Relaxed structures: P-4m2 AlInAs2(100) [zincblende (110)] on Fm-3m PbF2(110)

1 cell of AlInAs2(100) on 1 of PbF2(110), with [010] along [1-10]; the film is strained by +0.7% and −0.1% in the plane and −0.1% along its normal. The learned potential PET-MAD placed the film on the substrate, for up to three pairs of terminations. DFT then relaxed up to 6 Å on each side of the interface, with the rest of the substrate held and the rest of the film rigid, and the same atoms of each slab alone.

The interface (6 Al, 12 As, 18 F, 6 In and 9 Pb atoms), relaxed in r2SCAN+rVV10:
51
Lattice="4.1675 0 0 0 5.8937 0 0 0 56" pbc="T T F"
F 2.086 1.389 7.148
F 2.084 4.497 7.126
Pb 4.15 5.891 7.084
F 4.167 1.4 8.988
Pb 2.08 2.947 8.965
F 4.164 4.49 8.983
F 2.083 1.457 11.202
F 2.087 4.429 11.195
Pb 4.163 5.891 11.209
F 0 1.473 13.267
Pb 2.084 2.947 13.267
F 0 4.42 13.267
Pb 0 0 15.35
F 2.084 1.473 15.35
F 2.084 4.42 15.35
F 0 1.473 17.434
Pb 2.084 2.947 17.434
F 0 4.42 17.434
Pb 0.001 0.053 19.541
F 2.084 1.42 19.475
F 2.084 4.292 19.668
F 0.001 1.615 21.365
Pb 2.085 3.038 21.617
F 0.001 4.447 21.646
F 2.085 4.952 23.175
Pb 0.001 0.006 23.702
F 2.085 1.571 24.716
As 0.001 3.953 25.824
Al 2.085 2.658 26.067
In 0.001 5.5 27.964
As 2.085 1.206 28.052
Al 2.085 2.569 30.098
As 0.001 3.917 30.067
As 2.084 1.214 32.156
In 4.167 5.509 32.154
Al 2.085 2.562 34.224
As 0.002 3.899 34.222
As 2.084 1.214 36.292
In 4.167 5.509 36.29
Al 2.085 2.562 38.36
As 0.002 3.899 38.358
As 2.084 1.214 40.428
In 4.167 5.509 40.426
Al 2.085 2.562 42.496
As 0.002 3.899 42.495
In 0.004 5.526 44.534
As 2.089 1.239 44.576
As 0.008 3.904 46.629
Al 2.092 2.566 46.695
In 0.003 0.054 48.22
As 2.088 1.427 48.872

The strained slab of P-4m2 AlInAs2(100) [zincblende (110)] alone (6 Al, 12 As and 6 In atoms), relaxed in r2SCAN+rVV10:
24
Lattice="4.1675 0 0 0 5.8937 0 0 0 38.4" pbc="T T F"
As 0 4.05 7.576
Al 2.084 2.979 8.339
In 0.001 5.487 9.811
As 2.084 1.19 9.991
Al 2.084 2.582 12.041
As 0 3.941 11.975
As 2.082 1.219 14.084
In 4.165 5.515 14.082
Al 2.083 2.568 16.152
As 0 3.904 16.15
As 2.082 1.219 18.22
In 4.165 5.515 18.218
Al 2.083 2.568 20.288
As 0 3.904 20.286
As 2.082 1.219 22.356
In 4.165 5.515 22.354
Al 2.083 2.568 24.424
As 0 3.904 24.422
As 2.087 1.245 26.504
In 0.002 5.531 26.462
Al 2.09 2.571 28.623
As 0.006 3.91 28.557
In 0.001 0.059 30.148
As 2.086 1.432 30.8

The interface (6 Al, 12 As, 18 F, 6 In and 9 Pb atoms), relaxed in r2SCAN+rVV10:
51
Lattice="4.1675 0 0 0 5.8937 0 0 0 56" pbc="T T F"
F 2.084 4.497 7.044
Pb 4.15 5.891 7.002
F 2.086 1.389 7.065
F 4.167 1.4 8.906
Pb 2.08 2.947 8.882
F 4.164 4.49 8.901
F 2.083 1.457 11.119
F 2.087 4.429 11.112
Pb 4.163 5.891 11.127
F 0 1.473 13.184
Pb 2.084 2.947 13.184
F 0 4.42 13.184
Pb 0 0 15.268
F 2.084 1.473 15.268
F 2.084 4.42 15.268
F 0 1.473 17.352
Pb 2.084 2.947 17.352
F 0 4.42 17.352
F 2.082 1.427 19.385
Pb 4.166 0.033 19.45
F 2.083 4.327 19.549
F 4.166 1.53 21.384
F 4.165 4.423 21.547
Pb 2.082 3.013 21.555
F 2.08 4.802 23.191
Pb 4.164 0.025 23.567
F 2.079 1.614 24.181
As 4.162 4.096 25.903
In 2.078 2.61 26.084
As 2.078 0.79 27.956
Al 4.161 5.333 28.001
In 2.078 2.4 30.046
As 4.162 3.996 30.075
As 2.079 0.804 32.126
Al 4.162 5.361 32.127
In 2.076 2.415 34.194
As 4.161 4.013 34.195
As 2.079 0.804 36.262
Al 4.162 5.361 36.263
In 2.076 2.415 38.33
As 4.161 4.013 38.331
As 2.079 0.804 40.398
Al 4.162 5.361 40.399
In 2.076 2.415 42.466
As 4.161 4.013 42.467
Al 4.163 5.38 44.509
As 2.08 0.835 44.564
As 0 3.984 46.547
In 2.085 2.387 46.724
Al 4.159 5.758 48.207
As 2.078 0.938 48.951

The strained slab of P-4m2 AlInAs2(100) [zincblende (110)] alone (6 Al, 12 As and 6 In atoms), relaxed in r2SCAN+rVV10:
24
Lattice="4.1675 0 0 0 5.8937 0 0 0 38.4" pbc="T T F"
As 4.158 4.223 7.599
In 2.072 2.85 8.251
As 2.077 0.809 9.842
Al 4.161 5.363 9.777
In 2.073 2.43 11.937
As 4.158 4.038 11.897
As 2.072 0.803 13.976
Al 4.155 5.361 13.977
In 2.069 2.414 16.044
As 4.154 4.012 16.045
As 2.072 0.803 18.112
Al 4.155 5.361 18.113
In 2.069 2.414 20.18
As 4.154 4.012 20.181
As 2.072 0.803 22.248
Al 4.155 5.361 22.249
In 2.069 2.414 24.316
As 4.154 4.012 24.317
As 2.073 0.834 26.414
Al 4.156 5.38 26.359
As 4.161 3.984 28.397
In 2.078 2.386 28.574
Al 4.152 5.758 30.057
As 2.071 0.937 30.801
